Relaxed structures from a DFT study of B at the coherent interface of Ir(111) with Ru(0001)

They can include metastable forms and reference structures, such as a clean host or a free molecule. Learned potentials proposed many of the starting structures, and made any amorphous part.

A slab (BIr72Ru48), relaxed in r2SCAN with the first 24 atoms held:
121
Lattice="8.1561 4.7089 0 -8.1561 4.7089 0 0 0 32.53" pbc="T T F"
Ru -1.365 2.354 12.793
Ru 1.354 2.354 12.793
Ru 4.073 2.354 12.793
Ru -5.443 4.709 12.793
Ru -2.724 4.709 12.793
Ru -0.005 4.709 12.793
Ru 2.713 4.709 12.793
Ru 5.432 4.709 12.793
Ru 8.151 4.709 12.793
Ru -1.365 7.063 12.793
Ru 1.354 7.063 12.793
Ru 4.073 7.063 12.793
Ir -0.005 1.57 14.965
Ir 2.713 1.569 14.965
Ir -4.083 3.924 14.965
Ir -1.365 3.924 14.965
Ir 1.354 3.924 14.965
Ir 4.073 3.924 14.965
Ir 6.791 3.924 14.965
Ir -2.724 6.278 14.965
Ir -0.005 6.278 14.965
Ir 2.713 6.278 14.965
Ir 5.432 6.278 14.965
Ir 1.354 8.633 14.965
B 8.149 4.708 5.345
Ru -0.007 1.675 6.447
Ru 6.697 3.869 6.449
Ru 1.445 8.579 6.447
Ru 2.749 1.59 6.508
Ru -4.086 3.917 6.504
Ru -1.362 3.925 6.503
Ru 1.347 3.925 6.504
Ru 4.071 3.917 6.504
Ru -0.007 6.235 6.507
Ru -2.731 6.28 6.504
Ru 2.716 6.28 6.503
Ru 5.394 6.298 6.507
Ru -1.371 2.354 8.545
Ru 1.359 2.353 8.546
Ru 4.077 2.357 8.549
Ru -5.441 4.714 8.546
Ru -0.007 4.704 8.548
Ru 5.428 4.714 8.545
Ru 8.15 4.708 8.541
Ru -1.363 7.057 8.545
Ru 1.351 7.058 8.545
Ru 4.068 7.064 8.548
Ru -2.725 4.708 8.556
Ru 2.713 4.708 8.556
Ru -0.009 1.566 10.67
Ru 2.709 1.567 10.688
Ru -4.089 3.923 10.677
Ru -1.367 3.92 10.678
Ru 1.351 3.919 10.677
Ru 4.073 3.923 10.678
Ru 6.789 3.923 10.669
Ru -2.724 6.279 10.678
Ru -0.008 6.28 10.688
Ru 2.709 6.278 10.678
Ru 5.432 6.276 10.688
Ru 1.35 8.632 10.67
Ir 1.356 0.786 17.215
Ir -2.722 3.14 17.214
Ir -0.003 3.142 17.215
Ir 2.715 3.14 17.214
Ir 5.433 3.14 17.214
Ir -4.082 5.495 17.214
Ir -1.364 5.495 17.214
Ir 1.356 5.495 17.214
Ir 4.074 5.494 17.214
Ir 6.792 5.495 17.215
Ir -0.004 7.848 17.215
Ir 2.716 7.849 17.214
Ir -0.002 0.002 19.43
Ir -4.08 2.356 19.432
Ir -1.362 2.356 19.431
Ir 1.357 2.356 19.431
Ir 4.075 2.356 19.432
Ir -5.44 4.711 19.431
Ir -2.721 4.711 19.43
Ir -0.002 4.711 19.432
Ir 2.716 4.711 19.43
Ir 5.435 4.711 19.431
Ir -1.362 7.065 19.431
Ir 1.357 7.065 19.431
Ir -2.722 1.571 21.658
Ir -0.003 1.571 21.658
Ir 2.716 1.571 21.658
Ir -6.8 3.926 21.658
Ir -4.081 3.925 21.658
Ir -1.362 3.925 21.658
Ir 1.356 3.925 21.658
Ir 4.075 3.925 21.658
Ir 6.794 3.926 21.658
Ir -2.722 6.28 21.658
Ir -0.003 6.28 21.658
Ir 2.716 6.28 21.658
Ir -1.362 0.786 23.866
Ir 1.357 0.787 23.866
Ir -5.44 3.141 23.866
Ir -2.722 3.141 23.866
Ir -0.003 3.141 23.866
Ir 2.716 3.141 23.866
Ir 5.435 3.141 23.866
Ir -4.081 5.495 23.866
Ir -1.362 5.495 23.865
Ir 1.357 5.495 23.866
Ir 4.075 5.495 23.866
Ir -0.003 7.85 23.866
Ir -0.002 0.002 26.036
Ir -4.08 2.356 26.036
Ir -1.362 2.356 26.036
Ir 1.357 2.356 26.036
Ir 4.076 2.356 26.036
Ir -5.44 4.711 26.036
Ir -2.721 4.711 26.036
Ir -0.002 4.711 26.036
Ir 2.716 4.711 26.036
Ir 5.435 4.711 26.036
Ir -1.362 7.065 26.036
Ir 1.357 7.065 26.036

A slab (BIr72Ru48), relaxed in r2SCAN with the first 24 atoms held:
121
Lattice="8.1561 4.7089 0 -8.1561 4.7089 0 0 0 32.53" pbc="T T F"
Ru -1.365 2.354 12.793
Ru 1.354 2.354 12.793
Ru 4.073 2.354 12.793
Ru -5.443 4.709 12.793
Ru -2.724 4.709 12.793
Ru -0.005 4.709 12.793
Ru 2.713 4.709 12.793
Ru 5.432 4.709 12.793
Ru 8.151 4.709 12.793
Ru -1.365 7.063 12.793
Ru 1.354 7.063 12.793
Ru 4.073 7.063 12.793
Ir -0.005 1.57 14.965
Ir 2.713 1.569 14.965
Ir -4.083 3.924 14.965
Ir -1.365 3.924 14.965
Ir 1.354 3.924 14.965
Ir 4.073 3.924 14.965
Ir 6.791 3.924 14.965
Ir -2.724 6.278 14.965
Ir -0.005 6.278 14.965
Ir 2.713 6.278 14.965
Ir 5.432 6.278 14.965
Ir 1.354 8.633 14.965
Ru -0.006 1.569 6.504
Ru 2.712 1.569 6.504
Ru -4.084 3.923 6.504
Ru -1.366 3.923 6.504
Ru 1.353 3.923 6.504
Ru 4.071 3.923 6.504
Ru 6.79 3.923 6.504
Ru -2.725 6.278 6.504
Ru -0.006 6.278 6.504
Ru 2.712 6.278 6.504
Ru 5.431 6.278 6.504
Ru 1.353 8.632 6.504
Ru -1.365 2.354 8.545
Ru 1.353 2.354 8.545
Ru 4.072 2.354 8.545
Ru -5.443 4.708 8.545
Ru -2.725 4.708 8.545
Ru -0.006 4.708 8.545
Ru 2.713 4.708 8.545
Ru 5.431 4.708 8.545
Ru 8.15 4.709 8.545
Ru -1.365 7.063 8.545
Ru 1.353 7.063 8.545
Ru 4.072 7.063 8.545
Ru -0.008 1.568 10.676
Ru 2.711 1.568 10.676
Ru -4.086 3.923 10.676
Ru -1.367 3.923 10.676
Ru 1.352 3.923 10.676
Ru 4.07 3.923 10.676
Ru 6.789 3.923 10.676
Ru -2.727 6.277 10.676
Ru -0.008 6.277 10.676
Ru 2.711 6.277 10.676
Ru 5.43 6.277 10.676
Ru 1.352 8.632 10.676
Ir 1.356 0.786 17.213
Ir -2.724 3.142 17.215
Ir -0.004 3.142 17.213
Ir 2.716 3.142 17.215
Ir 5.434 3.141 17.214
Ir -4.082 5.496 17.214
Ir -1.364 5.495 17.215
Ir 1.356 5.495 17.214
Ir 4.074 5.496 17.214
Ir 6.792 5.495 17.213
Ir -0.004 7.848 17.215
Ir 2.714 7.85 17.215
Ir -0.003 0.002 19.427
Ir -4.08 2.356 19.433
Ir -1.363 2.358 19.427
Ir 1.358 2.359 19.427
Ir 4.074 2.356 19.433
Ir -5.437 4.71 19.43
Ir -2.72 4.712 19.434
Ir -0.003 4.716 19.43
Ir 2.714 4.712 19.434
Ir 5.431 4.71 19.43
Ir -1.363 7.068 19.433
Ir 1.358 7.068 19.434
Ir -0.003 1.573 21.633
Ir -1.372 3.932 21.65
Ir 1.354 8.626 21.65
Ir -2.73 1.58 21.65
Ir 2.723 1.58 21.651
Ir -4.079 3.926 21.671
Ir 1.366 3.931 21.651
Ir 4.072 3.926 21.671
Ir -2.722 6.283 21.663
Ir -0.003 6.285 21.671
Ir 2.715 6.282 21.663
Ir -1.361 8.627 21.65
Ir -0.003 3.209 23.81
Ir -6.743 5.465 23.81
Ir 6.737 5.465 23.809
Ir -5.449 3.146 23.884
Ir -2.728 3.146 23.88
Ir 2.72 3.146 23.881
Ir 5.442 3.146 23.884
Ir -4.086 5.505 23.883
Ir -1.365 5.49 23.884
Ir 1.359 5.49 23.883
Ir 4.08 5.504 23.884
Ir -0.004 7.846 23.881
B -0.005 1.572 25.145
Ir -5.438 4.712 26.064
Ir -2.716 4.739 26.053
Ir -0.003 4.716 26.064
Ir 2.711 4.738 26.052
Ir 5.431 4.712 26.066
Ir 4.056 7.05 26.052
Ir -4.063 7.051 26.052
Ir -1.388 7.061 26.052
Ir 1.381 7.06 26.053
Ir -1.494 2.436 26.239
Ir 1.485 2.433 26.238
Ir -0.002 9.269 26.24
